Hexagonal K5AgSe3 from first principles

The formula and the starting structure were drawn at random, so another structure may well be more stable.

How was it computed?
GPAW relaxed the cell in PBEsol, with GPAW's PBE PAW data sets, plane waves to 550 eV, Gaussian smearing of 0.02 eV. That geometry also served for the hybrid HSE06 (VASP) and rSCAN (GPAW). A copy was also relaxed with the machine-learned potential SevenNet-l3i5.

Computing times, on virtual CPUs of a shared server
Method | k-points | One run
PBEsol (GPAW) | 3×3×5 | 1.7 min on 2 CPUs
rSCAN (GPAW) | 3×3×5 | 4.3 min on 2 CPUs
HSE06 (VASP) | 2×2×3 | not given
SevenNet-l3i5 | n/a | under 1 s on 1 CPU
One run is the wall time to compute the 9-atom cell from scratch, at fixed geometry with those k-points, plus any analysis of its bands, orbitals and charges, which differs between methods.

A machine-learned potential finds that this structure, once disturbed, distorts and gains at least 74 meV per atom.

Where are the atoms?
The crystal is hexagonal (P-62m). Its primitive cell in fractional coordinates:
a, b, c = 8.796, 8.796, 4.767 Å; α, β, γ = 90°, 90°, 120°
K 0.2644 0 0.5
K 0.6667 0.3333 0
K 0.7356 0.7356 0.5
K 0 0.2644 0.5
K 0.3333 0.6667 0
Se 0 0.7059 0
Se 0.2941 0.2941 0
Se 0.7059 0 0
Ag 0 0 0

What does the calculation predict?
Band gap (eV): PBEsol gives 1.05, HSE06 gives 1.93, rSCAN gives 1.41
Formation energy (eV/atom): PBEsol gives −0.831, SevenNet-l3i5 gives −0.903
Volume per atom (Å³): PBEsol gives 35.48, SevenNet-l3i5 gives 37.09
Bulk modulus (GPa): SevenNet-l3i5 gives 20
Harmonic-mean electron mass (m_e): PBEsol gives 0.257, rSCAN gives 0.292
Highest TO phonon at Γ (cm⁻¹): PBEsol gives 174, SevenNet-l3i5 gives 161

In PBEsol the gap is indirect.

What is known of its stability?
At 0 K, PBEsol finds no imaginary vibration at the zone centre.